Relaxed structures: I4/mmm Rb2HgO2(001) on P63/mmc Li3P(10-11)

4 cells of Rb2HgO2(001) on 2 of Li3P(10-11), with [010] along [1-210]; the film is strained by +3.3% and +2.4% in the plane and −1.1% along its normal. The learned potential PET-MAD placed the film on the substrate, for up to three pairs of terminations. DFT then relaxed up to 6 Å on each side of the interface, with the rest of the substrate held and the rest of the film rigid, and the same atoms of each slab alone.

The interface (12 Hg, 84 Li, 24 O, 28 P and 24 Rb atoms), relaxed in r2SCAN+rVV10:
172
Lattice="4.221 0 0 0 16.7477 0 0 0 56" pbc="T T F"
Li 2.108 0.769 6.61
Li 4.218 9.143 6.61
Li 2.116 4.086 7.189
Li 0 6.599 7.212
Li 0.006 12.459 7.189
Li 2.111 14.973 7.212
P 2.111 8.239 7.647
P 0.001 16.613 7.647
P 0.004 4.418 8.3
P 2.114 12.792 8.3
Li 2.113 6.069 8.923
Li 0.002 14.443 8.923
Li 2.11 0.161 9.021
Li 4.221 8.535 9.021
Li 0.001 2.054 9.067
Li 2.111 10.428 9.067
Li 2.111 3.746 9.895
Li 0 12.12 9.895
Li 0.002 5.407 10.518
Li 2.113 13.781 10.518
Li 2.11 8.325 10.557
Li 0 16.699 10.557
P 2.111 1.513 11.022
P 0.001 9.887 11.022
P 2.112 6.003 11.573
P 0.001 14.377 11.573
Li 0 2.089 12.101
Li 0 7.668 12.103
Li 2.111 10.463 12.101
Li 2.111 16.042 12.103
Li 2.111 3.747 12.651
Li 0 12.121 12.651
Li 0 5.417 13.195
Li 2.111 13.79 13.195
Li 2.111 1.496 13.744
Li 2.111 7.074 13.746
Li 0 9.87 13.744
Li 0 15.448 13.746
P 0 3.153 14.294
P 2.111 11.527 14.294
P 0 7.606 14.842
P 2.111 15.98 14.842
Li 0 0.89 15.392
Li 2.111 3.685 15.39
Li 2.111 9.264 15.392
Li 0 12.059 15.39
Li 0 5.343 15.94
Li 2.111 13.717 15.94
Li 2.111 7.013 16.484
Li 0 15.386 16.484
Li 2.111 0.296 17.035
Li 0 3.091 17.032
Li 0 8.67 17.035
Li 2.111 11.465 17.032
P 2.111 4.749 17.583
P 0 13.123 17.583
P 0 0.828 18.131
P 2.111 9.202 18.131
Li 2.111 2.486 18.681
Li 0 5.281 18.679
Li 0 10.86 18.681
Li 2.111 13.655 18.679
Li 2.111 6.939 19.229
Li 0 15.312 19.229
Li 2.111 0.234 19.773
Li 0 8.608 19.773
Li 0 1.892 20.323
Li 2.111 4.687 20.321
Li 2.111 10.266 20.323
Li 0 13.061 20.321
P 0 6.345 20.871
P 2.111 14.719 20.871
P 2.111 2.424 21.42
P 0 10.798 21.42
Li 0 4.082 21.97
Li 2.111 6.877 21.968
Li 2.111 12.455 21.97
Li 0 15.251 21.968
Li 2.111 0.161 22.518
Li 0 8.534 22.518
Li 0 1.83 23.062
Li 2.111 10.204 23.062
Li 2.111 3.488 23.612
Li 0 6.283 23.61
Li 0 11.862 23.612
Li 2.111 14.657 23.61
P 2.075 7.954 24.129
P 0.034 16.328 24.129
P 0.018 4.013 24.692
P 2.092 12.388 24.693
Li 2.154 0.29 25.159
Li 2.161 5.674 25.223
Li 4.175 8.665 25.159
Li 4.17 14.047 25.223
Li 0.101 1.877 25.997
Li 2.007 10.252 25.998
Li 2.229 3.455 26.508
Li 4.1 11.829 26.51
Li 2.155 7.951 26.683
Li 4.174 16.324 26.683
Li 0.108 5.017 26.812
Li 2.001 13.392 26.814
P 2.289 1.165 27.46
P 4.038 9.539 27.46
Li 0.074 7.217 27.846
Li 2.035 15.591 27.848
P 2.256 5.756 27.919
P 4.074 14.131 27.922
Li 0.339 1.106 28.95
Li 1.764 9.481 28.952
Li 0.438 5.132 29.383
Li 1.669 13.505 29.387
Rb 2.567 3.092 30.417
Rb 3.759 11.466 30.418
Rb 3.446 7.491 30.763
Rb 2.869 15.87 30.764
O 0.555 1.087 30.888
O 1.547 9.46 30.89
O 0.383 4.904 31.145
O 1.727 13.277 31.15
Hg 0.78 1.183 32.848
Hg 1.31 9.555 32.848
Hg 0.839 5.16 33.02
Hg 1.251 13.535 33.02
O 1.026 1.213 34.797
O 1.052 9.586 34.796
O 1.162 5.385 34.936
O 0.912 13.76 34.933
Rb 3.15 3.249 35.236
Rb 3.15 7.436 35.236
Rb 3.15 11.623 35.236
Rb 3.15 15.809 35.236
Rb 1.04 1.155 37.605
Rb 1.04 5.342 37.605
Rb 1.04 9.529 37.605
Rb 1.04 13.716 37.605
O 3.15 3.249 37.961
O 3.15 7.436 37.961
O 3.15 11.623 37.961
O 3.15 15.81 37.961
Hg 3.15 3.249 39.945
Hg 3.15 7.436 39.945
Hg 3.15 11.623 39.945
Hg 3.15 15.81 39.945
O 3.15 3.249 41.929
O 3.15 7.436 41.929
O 3.15 11.623 41.929
O 3.15 15.81 41.929
Rb 1.04 1.155 42.286
Rb 1.04 5.342 42.286
Rb 1.04 9.529 42.286
Rb 1.04 13.716 42.286
Rb 3.15 3.249 44.654
Rb 3.15 7.436 44.654
Rb 3.15 11.623 44.654
Rb 3.15 15.81 44.654
O 1.04 1.156 45.01
O 1.04 5.343 45.01
O 1.04 9.53 45.01
O 1.04 13.717 45.01
Hg 1.042 1.159 46.977
Hg 1.042 5.346 46.977
Hg 1.042 9.533 46.977
Hg 1.042 13.72 46.977
O 1.045 1.161 48.948
O 1.045 5.348 48.948
O 1.045 9.535 48.948
O 1.045 13.722 48.948
Rb 3.152 3.251 49.363
Rb 3.152 7.439 49.363
Rb 3.152 11.625 49.363
Rb 3.152 15.812 49.363

The slab of P63/mmc Li3P(10-11) alone (84 Li and 28 P atoms), relaxed in r2SCAN+rVV10:
112
Lattice="4.221 0 0 0 16.7477 0 0 0 35.84" pbc="T T F"
Li 2.108 0.769 6.678
Li 4.218 9.143 6.678
Li 2.116 4.086 7.257
Li 0 6.599 7.28
Li 0.006 12.459 7.257
Li 2.111 14.973 7.28
P 2.111 8.239 7.715
P 0.001 16.613 7.715
P 0.004 4.418 8.368
P 2.114 12.792 8.368
Li 2.113 6.069 8.992
Li 0.002 14.443 8.992
Li 2.11 0.161 9.089
Li 0.001 2.054 9.135
Li 4.221 8.535 9.089
Li 2.111 10.428 9.135
Li 2.111 3.746 9.963
Li 0 12.12 9.963
Li 0.002 5.407 10.586
Li 2.11 8.325 10.626
Li 2.113 13.781 10.586
Li 0 16.699 10.626
P 2.111 1.513 11.09
P 0.001 9.887 11.09
P 2.112 6.003 11.641
P 0.001 14.377 11.641
Li 0 2.089 12.169
Li 0 7.668 12.171
Li 2.111 10.463 12.169
Li 2.111 16.042 12.171
Li 2.111 3.747 12.72
Li 0 12.121 12.72
Li 0 5.417 13.264
Li 2.111 13.79 13.264
Li 2.111 1.496 13.812
Li 2.111 7.074 13.814
Li 0 9.87 13.812
Li 0 15.448 13.814
P 0 3.153 14.362
P 2.111 11.527 14.362
P 0 7.606 14.91
P 2.111 15.98 14.91
Li 0 0.89 15.46
Li 2.111 3.685 15.458
Li 2.111 9.264 15.46
Li 0 12.059 15.458
Li 0 5.343 16.008
Li 2.111 13.717 16.008
Li 2.111 7.013 16.552
Li 0 15.386 16.552
Li 2.111 0.296 17.103
Li 0 3.091 17.101
Li 0 8.67 17.103
Li 2.111 11.465 17.101
P 2.111 4.749 17.651
P 0 13.123 17.651
P 0 0.828 18.199
P 2.111 9.202 18.199
Li 2.111 2.486 18.749
Li 0 5.281 18.747
Li 0 10.86 18.749
Li 2.111 13.655 18.747
Li 2.111 6.939 19.297
Li 0 15.312 19.297
Li 2.111 0.234 19.841
Li 0 8.608 19.841
Li 0 1.892 20.391
Li 2.111 4.687 20.39
Li 2.111 10.266 20.391
Li 0 13.061 20.39
P 0 6.345 20.94
P 2.111 14.719 20.94
P 2.111 2.424 21.488
P 0 10.798 21.488
Li 0 4.082 22.038
Li 2.111 6.877 22.036
Li 2.111 12.455 22.038
Li 0 15.251 22.036
Li 2.111 0.161 22.586
Li 0 8.534 22.586
Li 0 1.83 23.13
Li 2.111 10.204 23.13
Li 2.111 3.488 23.68
Li 0 6.283 23.678
Li 0 11.862 23.68
Li 2.111 14.657 23.678
P 2.111 7.942 24.214
P 4.221 16.316 24.214
P 0 4.065 24.774
P 2.111 12.439 24.774
Li 2.111 5.614 25.22
Li 0 13.987 25.222
Li 2.11 0.176 25.27
Li 0 8.549 25.271
Li 0 1.834 25.917
Li 2.111 10.209 25.919
Li 2.112 3.513 26.743
Li 0.001 11.889 26.744
Li 0.001 5.423 26.774
Li 2.111 13.805 26.769
Li 2.111 7.862 26.851
Li 4.22 16.237 26.851
P 2.11 1.139 27.49
P 0 9.514 27.491
P 2.112 5.718 28.15
P 0.001 14.093 28.146
Li 4.22 1.425 28.621
Li 4.22 7.343 28.57
Li 2.11 9.794 28.624
Li 2.109 15.716 28.572
Li 0.002 4.807 29.176
Li 2.111 13.175 29.167

The strained slab of I4/mmm Rb2HgO2(001) alone (12 Hg, 24 O and 24 Rb atoms), relaxed in r2SCAN+rVV10:
60
Lattice="4.221 0 0 0 16.7477 0 0 0 32" pbc="T T F"
Rb 3.152 3.239 6.641
Rb 3.149 7.426 6.642
Rb 3.151 11.613 6.641
Rb 3.154 15.8 6.642
O 1.043 1.15 7.006
O 1.043 5.336 7.006
O 1.044 9.524 7.006
O 1.044 13.71 7.006
Hg 1.038 1.143 8.972
Hg 1.037 5.33 8.973
Hg 1.038 9.517 8.972
Hg 1.039 13.704 8.973
O 1.032 1.137 10.939
O 1.032 5.324 10.939
O 1.033 9.511 10.939
O 1.033 13.698 10.939
Rb 3.145 3.23 11.301
Rb 3.145 7.417 11.301
Rb 3.145 11.604 11.301
Rb 3.145 15.791 11.301
Rb 1.034 1.137 13.669
Rb 1.034 5.324 13.669
Rb 1.034 9.511 13.669
Rb 1.034 13.698 13.669
O 3.145 3.231 14.025
O 3.145 7.418 14.025
O 3.145 11.605 14.025
O 3.145 15.791 14.025
Hg 3.145 3.231 16.009
Hg 3.145 7.418 16.009
Hg 3.145 11.604 16.009
Hg 3.145 15.791 16.009
O 3.145 3.231 17.993
O 3.145 7.418 17.993
O 3.145 11.605 17.993
O 3.145 15.792 17.993
Rb 1.034 1.137 18.35
Rb 1.034 5.324 18.35
Rb 1.034 9.511 18.35
Rb 1.034 13.697 18.35
Rb 3.145 3.23 20.719
Rb 3.145 7.417 20.719
Rb 3.145 11.604 20.719
Rb 3.145 15.791 20.719
O 1.034 1.137 21.075
O 1.034 5.324 21.075
O 1.034 9.511 21.075
O 1.034 13.698 21.075
Hg 1.037 1.14 23.042
Hg 1.037 5.327 23.042
Hg 1.037 9.514 23.042
Hg 1.037 13.701 23.042
O 1.039 1.143 25.012
O 1.039 5.33 25.012
O 1.039 9.516 25.012
O 1.039 13.703 25.012
Rb 3.147 3.233 25.428
Rb 3.147 7.42 25.428
Rb 3.147 11.607 25.428
Rb 3.147 15.794 25.428

The interface (12 Hg, 84 Li, 24 O, 28 P and 24 Rb atoms), relaxed in r2SCAN+rVV10:
172
Lattice="4.221 0 0 0 16.7477 0 0 0 56" pbc="T T F"
Li 0.018 2.062 6.825
Li 2.129 10.436 6.825
Li 2.113 4.608 6.886
Li 0.003 12.982 6.886
Li 0.002 6.975 7.111
Li 2.112 15.349 7.111
P 2.112 8.241 7.726
P 0.001 16.615 7.726
P 0.003 4.347 8.032
P 2.113 12.721 8.032
Li 2.111 0.518 8.71
Li 0.001 8.892 8.71
Li 2.113 6.137 8.873
Li 0.003 14.511 8.873
Li 4.219 2.09 9.365
Li 2.109 10.464 9.365
Li 2.11 3.746 9.629
Li 4.22 12.12 9.629
Li 0 5.373 10.351
Li 2.111 8.255 10.37
Li 2.11 13.747 10.351
Li 0.001 16.629 10.37
P 2.111 1.581 10.919
P 0 9.955 10.919
P 2.11 5.986 11.439
P 0 14.359 11.439
Li 0 2.089 11.981
Li 0 7.668 11.983
Li 2.111 10.463 11.981
Li 2.111 16.042 11.983
Li 2.111 3.747 12.531
Li 0 12.121 12.531
Li 0 5.417 13.075
Li 2.111 13.79 13.075
Li 2.111 1.496 13.623
Li 2.111 7.074 13.625
Li 0 9.87 13.623
Li 0 15.448 13.625
P 0 3.153 14.173
P 2.111 11.527 14.173
P 0 7.606 14.721
P 2.111 15.98 14.721
Li 0 0.89 15.272
Li 2.111 3.685 15.27
Li 2.111 9.264 15.272
Li 0 12.059 15.27
Li 0 5.343 15.82
Li 2.111 13.717 15.82
Li 2.111 7.013 16.364
Li 0 15.386 16.364
Li 2.111 0.296 16.914
Li 0 3.091 16.912
Li 0 8.67 16.914
Li 2.111 11.465 16.912
P 2.111 4.749 17.462
P 0 13.123 17.462
P 0 0.828 18.01
P 2.111 9.202 18.01
Li 2.111 2.486 18.56
Li 0 5.281 18.558
Li 0 10.86 18.56
Li 2.111 13.655 18.558
Li 2.111 6.939 19.108
Li 0 15.312 19.108
Li 2.111 0.234 19.653
Li 0 8.608 19.653
Li 0 1.892 20.203
Li 2.111 4.687 20.201
Li 2.111 10.266 20.203
Li 0 13.061 20.201
P 0 6.345 20.751
P 2.111 14.719 20.751
P 2.111 2.424 21.299
P 0 10.798 21.299
Li 0 4.082 21.849
Li 2.111 6.877 21.847
Li 2.111 12.455 21.849
Li 0 15.251 21.847
Li 2.111 0.161 22.397
Li 0 8.534 22.397
Li 0 1.83 22.942
Li 2.111 10.204 22.942
Li 2.111 3.488 23.492
Li 0 6.283 23.49
Li 0 11.862 23.492
Li 2.111 14.657 23.49
P 4.17 16.313 24.011
P 2.2 7.937 24.083
P 4.204 4.003 24.598
P 2.111 12.378 24.608
Li 2.157 5.635 25.113
Li 0.116 8.552 25.174
Li 4.193 14.123 25.198
Li 2.038 16.712 25.261
Li 4.178 1.592 25.481
Li 2.156 10.149 25.776
Li 1.98 3.438 26.08
Li 4.215 11.856 26.238
Li 0.065 5.487 26.703
Li 2.37 7.799 26.833
Li 2.079 13.53 26.816
Li 4.101 16.423 27.073
P 1.947 1.306 27.342
Li 3.982 2.992 27.379
P 0.18 9.542 27.485
P 2.18 5.343 27.757
P 4.167 14.041 27.809
Li 2.256 10.26 28.58
Li 1.888 15.38 28.808
Li 0.568 11.878 28.881
Li 1.853 3.2 29.001
Li 1.252 7.16 29.041
Rb 3.921 0.891 30.24
O 1.623 11.238 30.419
Rb 3.777 5.128 30.581
Rb 3.764 9.167 30.733
O 1.725 3.017 30.81
O 1.758 15.639 30.803
O 1.585 7.279 30.857
Rb 3.763 13.715 30.862
Hg 1.663 11.358 32.426
Hg 1.699 3.037 32.762
Hg 1.631 7.254 32.814
Hg 1.716 15.707 32.766
O 1.686 11.434 34.398
O 1.677 3.082 34.722
O 1.671 15.658 34.73
O 1.696 7.273 34.765
Rb 3.792 0.984 35.037
Rb 3.792 5.171 35.037
Rb 3.792 9.357 35.037
Rb 3.792 13.544 35.037
Rb 1.681 3.077 37.405
Rb 1.681 7.264 37.405
Rb 1.681 11.451 37.405
Rb 1.681 15.638 37.405
O 3.792 0.984 37.761
O 3.792 5.171 37.761
O 3.792 9.358 37.761
O 3.792 13.545 37.761
Hg 3.792 0.984 39.745
Hg 3.792 5.171 39.745
Hg 3.792 9.358 39.745
Hg 3.792 13.545 39.745
O 3.792 0.984 41.729
O 3.792 5.171 41.729
O 3.792 9.358 41.729
O 3.792 13.545 41.729
Rb 1.681 3.077 42.086
Rb 1.681 7.264 42.086
Rb 1.681 11.451 42.086
Rb 1.681 15.638 42.086
Rb 3.791 0.984 44.454
Rb 3.791 5.171 44.454
Rb 3.791 9.358 44.454
Rb 3.791 13.545 44.454
O 1.681 3.078 44.81
O 1.681 7.265 44.81
O 1.681 11.452 44.81
O 1.681 15.639 44.81
Hg 1.683 3.081 46.777
Hg 1.683 7.268 46.777
Hg 1.683 11.455 46.777
Hg 1.683 15.642 46.777
O 1.686 3.083 48.748
O 1.686 7.27 48.748
O 1.686 11.457 48.748
O 1.686 15.644 48.748
Rb 3.793 0.986 49.163
Rb 3.793 5.173 49.163
Rb 3.793 9.36 49.163
Rb 3.793 13.547 49.163

The slab of P63/mmc Li3P(10-11) alone (84 Li and 28 P atoms), relaxed in r2SCAN+rVV10:
112
Lattice="4.221 0 0 0 16.7477 0 0 0 35.84" pbc="T T F"
Li 0.018 2.062 7.012
Li 2.129 10.436 7.012
Li 2.113 4.608 7.073
Li 0.003 12.982 7.073
Li 0.002 6.975 7.298
Li 2.112 15.349 7.298
P 2.112 8.241 7.913
P 0.001 16.615 7.913
P 0.003 4.347 8.219
P 2.113 12.721 8.219
Li 2.111 0.518 8.898
Li 0.001 8.892 8.898
Li 2.113 6.137 9.061
Li 0.003 14.511 9.061
Li 4.219 2.09 9.552
Li 2.109 10.464 9.552
Li 2.11 3.746 9.816
Li 4.22 12.12 9.816
Li 0 5.373 10.538
Li 2.11 13.747 10.538
Li 2.111 8.255 10.557
Li 0.001 16.629 10.557
P 2.111 1.581 11.106
P 0 9.955 11.106
P 2.11 5.986 11.626
P 0 14.359 11.626
Li 0 2.089 12.168
Li 0 7.668 12.17
Li 2.111 10.463 12.168
Li 2.111 16.042 12.17
Li 2.111 3.747 12.718
Li 0 12.121 12.718
Li 0 5.417 13.262
Li 2.111 13.79 13.262
Li 2.111 1.496 13.811
Li 2.111 7.074 13.813
Li 0 9.87 13.811
Li 0 15.448 13.813
P 0 3.153 14.361
P 2.111 11.527 14.361
P 0 7.606 14.909
P 2.111 15.98 14.909
Li 0 0.89 15.459
Li 2.111 3.685 15.457
Li 2.111 9.264 15.459
Li 0 12.059 15.457
Li 0 5.343 16.007
Li 2.111 13.717 16.007
Li 2.111 7.013 16.551
Li 0 15.386 16.551
Li 2.111 0.296 17.101
Li 0 3.091 17.099
Li 0 8.67 17.101
Li 2.111 11.465 17.099
P 2.111 4.749 17.65
P 0 13.123 17.65
P 0 0.828 18.198
P 2.111 9.202 18.198
Li 2.111 2.486 18.748
Li 0 5.281 18.746
Li 0 10.86 18.748
Li 2.111 13.655 18.746
Li 2.111 6.939 19.296
Li 0 15.312 19.296
Li 2.111 0.234 19.84
Li 0 8.608 19.84
Li 0 1.892 20.39
Li 2.111 4.687 20.388
Li 2.111 10.266 20.39
Li 0 13.061 20.388
P 0 6.345 20.938
P 2.111 14.719 20.938
P 2.111 2.424 21.486
P 0 10.798 21.486
Li 0 4.082 22.037
Li 2.111 6.877 22.035
Li 2.111 12.455 22.037
Li 0 15.251 22.035
Li 2.111 0.161 22.585
Li 0 8.534 22.585
Li 0 1.83 23.129
Li 2.111 10.204 23.129
Li 2.111 3.488 23.679
Li 0 6.283 23.677
Li 0 11.862 23.679
Li 2.111 14.657 23.677
P 2.11 7.961 24.227
P 4.22 16.335 24.227
P 0 3.996 24.757
P 2.11 12.369 24.757
Li 2.11 0.193 25.321
Li 2.111 5.69 25.315
Li 4.22 8.567 25.321
Li 0 14.063 25.315
Li 4.22 1.832 26.047
Li 2.11 10.206 26.047
Li 2.11 3.469 26.299
Li 4.22 11.842 26.299
Li 2.108 7.795 26.803
Li 4.219 16.169 26.803
Li 4.221 5.021 26.985
Li 2.11 13.395 26.985
P 2.111 1.223 27.631
P 0.001 9.597 27.631
P 2.11 5.698 27.949
P 4.221 14.071 27.949
Li 4.22 6.975 28.546
Li 2.11 15.348 28.546
Li 0.001 0.98 28.789
Li 2.111 3.482 28.831
Li 2.111 9.354 28.789
Li 0.001 11.856 28.831

The interface (12 Hg, 84 Li, 24 O, 28 P and 24 Rb atoms), relaxed in r2SCAN+rVV10:
172
Lattice="4.221 0 0 0 16.7477 0 0 0 60.48" pbc="T T F"
Li 2.114 3.726 7.676
Li 0.004 12.1 7.676
P 0.004 4.388 8.77
P 2.115 12.762 8.77
Li 2.113 5.852 9.16
Li 0.003 14.226 9.16
Li 0.001 2.204 9.881
Li 2.111 10.577 9.881
Li 2.113 3.763 10.406
Li 0.002 12.137 10.406
Li 0.002 5.482 10.908
Li 2.113 13.855 10.908
Li 2.111 8.318 11.197
Li 0 16.692 11.197
P 2.112 1.46 11.411
P 0.001 9.834 11.411
P 2.112 5.999 12.018
P 0.001 14.373 12.018
Li 4.22 2.135 12.542
Li 2.11 10.509 12.542
Li 0.001 7.628 12.593
Li 2.111 16.002 12.593
Li 2.111 3.743 13.129
Li 0 12.117 13.129
Li 0 5.41 13.649
Li 2.11 13.784 13.649
Li 2.111 1.496 14.191
Li 2.111 7.074 14.193
Li 0 9.87 14.191
Li 0 15.448 14.193
P 0 3.153 14.741
P 2.111 11.527 14.741
P 0 7.606 15.29
P 2.111 15.98 15.29
Li 0 0.89 15.84
Li 2.111 3.685 15.838
Li 2.111 9.264 15.84
Li 0 12.059 15.838
Li 0 5.343 16.388
Li 2.111 13.717 16.388
Li 2.111 7.013 16.932
Li 0 15.386 16.932
Li 2.111 0.296 17.482
Li 0 3.091 17.48
Li 0 8.67 17.482
Li 2.111 11.465 17.48
P 2.111 4.749 18.03
P 0 13.123 18.03
P 0 0.828 18.578
P 2.111 9.202 18.578
Li 2.111 2.486 19.129
Li 0 5.281 19.127
Li 0 10.86 19.129
Li 2.111 13.655 19.127
Li 2.111 6.939 19.677
Li 0 15.312 19.677
Li 2.111 0.234 20.221
Li 0 8.608 20.221
Li 0 1.892 20.771
Li 2.111 4.687 20.769
Li 2.111 10.266 20.771
Li 0 13.061 20.769
P 0 6.345 21.319
P 2.111 14.719 21.319
P 2.111 2.424 21.867
P 0 10.798 21.867
Li 0 4.082 22.417
Li 2.111 6.877 22.415
Li 2.111 12.455 22.417
Li 0 15.251 22.415
Li 2.111 0.161 22.965
Li 0 8.534 22.965
Li 0 1.83 23.51
Li 2.111 10.204 23.51
Li 2.111 3.488 24.06
Li 0 6.283 24.058
Li 0 11.862 24.06
Li 2.111 14.657 24.058
P 2.111 7.941 24.608
P 0 16.314 24.608
P 0 4.02 25.156
P 2.111 12.393 25.156
Li 2.111 0.099 25.704
Li 2.111 5.677 25.706
Li 0 8.473 25.704
Li 0 14.051 25.706
Li 0.024 1.752 26.229
Li 2.086 10.127 26.231
Li 2.154 3.421 26.82
Li 4.178 11.795 26.82
Li 2.112 7.911 27.32
Li 4.221 16.284 27.32
Li 0.034 5.047 27.361
Li 2.077 13.421 27.361
P 2.261 1.152 27.871
P 4.074 9.526 27.872
P 2.161 5.697 28.503
P 4.171 14.07 28.504
Li 4.22 7.23 28.749
Li 2.112 15.604 28.75
Li 0.202 1.747 28.94
Li 1.912 10.118 28.943
Li 2.301 3.465 29.624
Li 4.036 11.836 29.623
Li 0.195 4.928 30.002
Li 1.92 13.301 30.002
Li 2.402 1.32 30.568
Li 3.935 9.692 30.573
P 0.346 2.753 31.104
P 1.772 11.127 31.106
Li 2.676 3.174 32.576
Li 3.674 11.548 32.573
Rb 0.881 5.45 33.836
Rb 1.259 13.82 33.84
Rb 0.86 1.022 34.052
Rb 1.29 9.403 34.057
O 2.788 3.315 34.365
O 3.215 7.4 34.435
O 3.563 11.687 34.363
O 3.156 15.769 34.434
Hg 3.017 3.277 36.312
Hg 3.346 11.651 36.312
Hg 3.202 7.389 36.392
Hg 3.168 15.76 36.391
O 3.215 3.227 38.26
O 3.156 11.601 38.261
O 3.185 7.403 38.358
O 3.182 15.776 38.357
Rb 1.073 1.132 38.657
Rb 1.073 5.319 38.657
Rb 1.073 9.506 38.657
Rb 1.073 13.693 38.657
Rb 3.184 3.226 41.026
Rb 3.184 7.413 41.026
Rb 3.184 11.6 41.026
Rb 3.184 15.787 41.026
O 1.073 1.133 41.382
O 1.073 5.32 41.382
O 1.073 9.507 41.382
O 1.073 13.694 41.382
Hg 1.073 1.133 43.366
Hg 1.073 5.32 43.366
Hg 1.073 9.507 43.366
Hg 1.073 13.694 43.366
O 1.073 1.133 45.35
O 1.073 5.32 45.35
O 1.073 9.507 45.35
O 1.073 13.694 45.35
Rb 3.184 3.226 45.707
Rb 3.184 7.413 45.707
Rb 3.184 11.6 45.707
Rb 3.184 15.787 45.707
Rb 1.073 1.132 48.075
Rb 1.073 5.319 48.075
Rb 1.073 9.506 48.075
Rb 1.073 13.693 48.075
O 3.184 3.226 48.431
O 3.184 7.413 48.431
O 3.184 11.6 48.431
O 3.184 15.787 48.431
Hg 3.186 3.229 50.398
Hg 3.186 7.416 50.398
Hg 3.186 11.603 50.398
Hg 3.186 15.79 50.398
O 3.189 3.232 52.369
O 3.189 7.419 52.369
O 3.189 11.606 52.369
O 3.189 15.793 52.369
Rb 1.075 1.135 52.784
Rb 1.075 5.322 52.784
Rb 1.075 9.509 52.784
Rb 1.075 13.696 52.784

The slab of P63/mmc Li3P(10-11) alone (84 Li and 28 P atoms), relaxed in r2SCAN+rVV10:
112
Lattice="4.221 0 0 0 16.7477 0 0 0 38.4" pbc="T T F"
Li 2.114 3.726 6.931
Li 0.004 12.1 6.931
P 0.004 4.388 8.025
P 2.115 12.762 8.025
Li 2.113 5.852 8.415
Li 0.003 14.226 8.415
Li 0.001 2.204 9.135
Li 2.111 10.577 9.135
Li 2.113 3.763 9.66
Li 0.002 12.137 9.66
Li 0.002 5.482 10.163
Li 2.113 13.855 10.163
Li 2.111 8.318 10.452
Li 0 16.692 10.452
P 2.112 1.46 10.666
P 0.001 9.834 10.666
P 2.112 5.999 11.272
P 0.001 14.373 11.272
Li 4.22 2.135 11.797
Li 0.001 7.628 11.848
Li 2.11 10.509 11.797
Li 2.111 16.002 11.848
Li 2.111 3.743 12.383
Li 0 12.117 12.383
Li 0 5.41 12.903
Li 2.11 13.784 12.903
Li 2.111 1.496 13.446
Li 2.111 7.074 13.448
Li 0 9.87 13.446
Li 0 15.448 13.448
P 0 3.153 13.996
P 2.111 11.527 13.996
P 0 7.606 14.544
P 2.111 15.98 14.544
Li 0 0.89 15.094
Li 2.111 3.685 15.092
Li 2.111 9.264 15.094
Li 0 12.059 15.092
Li 0 5.343 15.642
Li 2.111 13.717 15.642
Li 2.111 7.013 16.186
Li 0 15.386 16.186
Li 2.111 0.296 16.737
Li 0 3.091 16.735
Li 0 8.67 16.737
Li 2.111 11.465 16.735
P 2.111 4.749 17.285
P 0 13.123 17.285
P 0 0.828 17.833
P 2.111 9.202 17.833
Li 2.111 2.486 18.383
Li 0 5.281 18.381
Li 0 10.86 18.383
Li 2.111 13.655 18.381
Li 2.111 6.939 18.931
Li 0 15.312 18.931
Li 2.111 0.234 19.475
Li 0 8.608 19.475
Li 0 1.892 20.026
Li 2.111 4.687 20.024
Li 2.111 10.266 20.026
Li 0 13.061 20.024
P 0 6.345 20.574
P 2.111 14.719 20.574
P 2.111 2.424 21.122
P 0 10.798 21.122
Li 0 4.082 21.672
Li 2.111 6.877 21.67
Li 2.111 12.455 21.672
Li 0 15.251 21.67
Li 2.111 0.161 22.22
Li 0 8.534 22.22
Li 0 1.83 22.764
Li 2.111 10.204 22.764
Li 2.111 3.488 23.314
Li 0 6.283 23.312
Li 0 11.862 23.314
Li 2.111 14.657 23.312
P 2.111 7.941 23.862
P 0 16.314 23.862
P 0 4.02 24.411
P 2.111 12.393 24.411
Li 2.111 0.099 24.959
Li 2.111 5.677 24.961
Li 0 8.473 24.959
Li 0 14.051 24.961
Li 4.22 1.756 25.513
Li 2.111 10.132 25.516
Li 2.108 3.416 26.039
Li 0 11.789 26.031
Li 4.219 5.023 26.625
Li 2.109 7.904 26.574
Li 2.11 13.382 26.626
Li 0 16.277 26.571
P 2.109 1.152 27.143
P 4.22 9.529 27.144
P 2.108 5.684 27.749
P 4.22 14.047 27.732
Li 4.219 7.219 27.996
Li 2.11 15.587 27.982
Li 4.219 1.666 28.262
Li 2.109 10.043 28.267
Li 4.22 11.757 28.745
Li 2.108 3.385 28.753
Li 4.218 4.941 29.284
Li 2.109 13.325 29.281
Li 2.11 1.319 29.998
Li 4.219 9.686 30.01
P 4.218 2.775 30.393
P 2.109 11.162 30.391
Li 2.107 3.434 31.484
Li 4.219 11.84 31.471
